Crystal record: Li3Ag2AuAt6 (P31m)

Li3Ag2AuAt6 was derived from LiAgAt2 (P3m1; itself a constructed crystal) by replacing 33.3% of the Ag by Au in an ordered pattern.

How was it computed?
The geometry is from HSE06 (our DFT code, 620 eV cutoff) under symmetry constraints. Single-point runs followed with the hybrid HISS+SOC (our DFT code). Values from r2SCAN (our DFT code) follow a separate relaxation.

Computing times, on virtual CPUs of a shared Intel Xeon server
Method | k-points | One run
HSE06 (our DFT code) | 4×4×4 | 5.4 min on 12 CPUs
HSE06 (VASP) | 2×2×2 | not given
r2SCAN (our DFT code) | 4×4×4 | 3.6 min on 4 CPUs
r2SCAN+rVV10 (VASP) | 4×4×4 | not given
r2SCAN-L (VASP) | 4×4×4 | not given
HISS+SOC (our DFT code) | 2×2×2 | 7.7 min on 12 CPUs
One run is the wall time to compute the 12-atom cell from scratch, at fixed geometry with those k-points, plus any analysis of its bands, orbitals and charges, which differs between methods. Semilocal runs correct the energies, forces and stresses of HSE06 (VASP) for a coarse k-mesh, and a single run's time leaves them out.

Spin-orbit coupling splits the 6p bands of At by 2 eV or more, so the gaps, masses and densities of states of a method without it are rough. HISS is a doubly range-separated hybrid on PBE, with exact exchange only at middle range.

Where are the atoms?
data_Li3Ag2AuAt6
_symmetry_space_group_name_H-M 'P31m'
_symmetry_Int_Tables_number 157
_cell_length_a 8.237
_cell_length_b 8.237
_cell_length_c 7.66
_cell_angle_alpha 90
_cell_angle_beta 90
_cell_angle_gamma 120
loop_
_atom_site_label
_atom_site_fract_x
_atom_site_fract_y
_atom_site_fract_z
Li1 0 0.6678 0.9978
Au1 0 0 0.5074
Ag1 0.3333 0.6667 0.5073
At1 0 0.6707 0.3755
At2 0 0 0.8849
At3 0.3333 0.6667 0.8914

What is known of its stability?
At 0 K, PBEsol in our DFT code finds a vibration that is very soft or unstable.

What does the calculation predict?
Property | HSE06 | r2SCAN | HISS+SOC
Band gap (eV) | 1.79 | 1.23 | 1.29
Formation energy (eV/atom) | −0.934 | −0.819 | n/a
Volume per atom (Å³) | 37.50 | 37.28 | n/a
Harmonic-mean electron mass (m_e) | n/a | 0.149 | n/a

In HSE06 the gap is direct in this ordered cell; the valence edge is mainly At p; the conduction edge is mainly Ag s, At s and Au s. Local-orbital LDA in the program PySCF disagrees on the band gap, giving 0.69 eV. PBEsol in our DFT code disagrees on the band gap, giving 0.69 eV.